Relaxed structures from a DFT study of the aqueous cleavage of the Si-N bond of Si(NH2)F2-N(SiH3)2 (a cluster model of silicon nitride) by water; 3 further explicit waters

They can include metastable forms and fragments. Learned potentials proposed many of the starting structures.

The reactants' complex (2 F, 16 H, 2 N, 4 O and 3 Si atoms, singlet), relaxed in B3LYP-D4 in a continuum of water:
27
pbc="F F F"
N -1.626 1.426 -0.306
Si -0.03 1.771 -0.662
F 0.556 1.088 -2.008
F 0.036 3.333 -1.055
N 1.009 1.368 0.621
Si 2.712 0.963 0.441
Si 0.388 1.436 2.271
O -2.136 -1.43 0.553
O 0.405 -2.412 0.726
O 0.713 -1.903 -1.959
O -2.032 -1.736 -2.177
H -1.912 0.501 0.026
H -2.391 1.934 -0.745
H 3.068 1.001 -0.994
H 2.965 -0.393 0.988
H 3.548 1.933 1.187
H -0.571 0.343 2.541
H 1.567 1.277 3.157
H -0.263 2.74 2.534
H -1.236 -1.795 0.748
H -2.755 -1.946 1.089
H 0.636 -2.21 -0.215
H 1.058 -1.936 1.26
H -0.26 -1.844 -2.127
H 1.03 -0.999 -2.109
H -2.292 -0.891 -2.575
H -2.186 -1.618 -1.208

The products' complex (2 F, 16 H, 2 N, 4 O and 3 Si atoms, singlet), relaxed in B3LYP-D4 in a continuum of water:
27
pbc="F F F"
N 1.272 -1.59 -1.252
Si -0.088 -2.44 -0.184
F 0.582 -3.875 -0.606
F -1.268 -3.231 0.736
N 0.158 1.329 1.391
Si 1.36 2.301 2.185
Si -1.562 1.578 1.385
O 0.547 -1.642 1.129
O 0.985 1.357 -1.443
O -1.272 0.486 -2.816
O -1.215 -1.773 -1.215
H 1.209 -0.554 -1.266
H 1.234 -1.895 -2.229
H 2.678 2.063 1.545
H 0.97 3.723 2.035
H 1.496 2.001 3.636
H -2.235 1.031 2.595
H -2.153 0.916 0.198
H -1.81 3.039 1.331
H 0.412 0.332 1.32
H 0.125 -1.859 1.974
H 2.211 -1.822 -0.914
H -1.077 0.233 -3.731
H 0.173 1.179 -1.97
H -1.267 -0.358 -2.31
H -2.135 -1.993 -1.003
H 0.668 1.463 -0.521

An intermediate (2 F, 16 H, 2 N, 4 O and 3 Si atoms, singlet), relaxed in B3LYP-D4 in a continuum of water:
27
pbc="F F F"
N -0.734 -1.368 -0.219
Si -0.16 0.406 -0.207
F -0.338 0.329 1.514
F 0.056 0.264 -1.883
N -1.374 1.633 -0.35
Si -2.249 2.162 1.072
Si -1.709 2.315 -1.929
O 1.215 -1.723 2.805
O 1.617 -2.892 0.269
O 3.192 -1.187 -1.155
O 1.481 0.685 -0.045
H -1.17 -1.633 -1.108
H -1.402 -1.573 0.531
H -3.27 3.142 0.628
H -1.381 2.841 2.065
H -2.966 1.047 1.737
H -0.496 2.881 -2.565
H -2.329 1.337 -2.855
H -2.674 3.427 -1.742
H 0.074 -2.02 -0.077
H 0.655 -0.977 2.527
H 2.666 -0.428 -0.812
H 2.291 -2.403 -0.268
H 1.406 -2.194 1.967
H 4.091 -1.045 -0.82
H 1.782 0.803 0.868
H 1.724 -3.831 0.055

An intermediate (2 F, 16 H, 2 N, 4 O and 3 Si atoms, singlet), relaxed in B3LYP-D4 in a continuum of water:
27
pbc="F F F"
N 0.281 -1.134 -1.683
Si 0.358 -1.282 0.037
F -0.452 -2.481 0.808
F 1.773 -2.219 -0.048
N 1.083 -0.078 1.065
Si 0.184 0.744 2.311
Si 2.804 0.18 0.958
O 0.957 1.518 -2.424
O -1.38 1.969 -1.092
O -3.524 -1.69 -0.184
O -1.294 -0.321 0.161
H -0.622 -1.001 -2.133
H 0.863 -1.763 -2.232
H -0.55 1.941 1.829
H -0.771 -0.161 2.992
H 1.167 1.209 3.325
H 3.095 1.541 1.478
H 3.259 0.126 -0.451
H 3.605 -0.781 1.759
H 0.872 0.564 -2.16
H 1.766 1.832 -1.993
H -0.513 1.963 -1.575
H -1.305 2.68 -0.437
H -4.194 -1.195 -0.682
H -3.95 -1.9 0.663
H -2.151 -0.827 0.032
H -1.364 0.565 -0.325

An intermediate (2 F, 16 H, 2 N, 4 O and 3 Si atoms, singlet), relaxed in B3LYP-D4 in a continuum of water:
27
pbc="F F F"
N -1.242 -0.526 -0.009
Si 0.66 -0.495 0.468
F 2.215 -0.452 1.127
F 0.497 -2.137 0.875
N 1.14 -0.839 -1.237
Si 1.404 -2.473 -1.727
Si 1.365 0.5 -2.303
O 0.573 1.222 0.317
O -1.548 2.86 0.507
O -1.92 1.453 2.805
O 0.039 -0.236 2.351
H -1.511 -1.454 -0.347
H -1.887 -0.291 0.751
H 1.874 -2.49 -3.139
H 0.17 -3.305 -1.679
H 2.44 -3.172 -0.921
H 1.782 -0.016 -3.635
H 2.424 1.449 -1.867
H 0.121 1.286 -2.527
H -0.717 0.406 2.545
H -0.757 2.28 0.346
H -1.44 0.132 -0.769
H -0.164 -1.066 2.812
H -2.158 2.665 -0.221
H -1.935 2.007 1.982
H 1.355 1.678 0.658
H -2.783 1.012 2.836

An intermediate (2 F, 16 H, 2 N, 4 O and 3 Si atoms, singlet), relaxed in B3LYP-D4 in a continuum of water:
27
pbc="F F F"
N 0.349 -0.79 2.958
Si -0.003 -0.564 1.052
F -0.726 0.921 1.433
F -1.507 -1.35 1.326
N -0.583 -0.268 -0.841
Si 0.44 -1.15 -2.029
Si -2.353 -0.468 -1.104
O 0.742 -2.068 0.631
O -0.334 2.537 -1.534
O 1.834 2.808 0.099
O 1.498 0.267 0.81
H 1.025 -0.101 3.299
H 0.736 -1.714 3.169
H 0.153 -0.526 -3.346
H 1.872 -0.98 -1.732
H 0.023 -2.564 -2.084
H -2.702 -1.901 -1.056
H -3.113 0.346 -0.141
H -2.622 0.034 -2.475
H -0.418 0.747 -1.029
H 0.144 -2.825 0.681
H -0.498 -0.685 3.523
H 1.728 1.868 0.419
H -0.044 2.626 -2.454
H 1.673 3.362 0.877
H 2.223 -0.311 0.538
H 0.465 2.75 -0.989
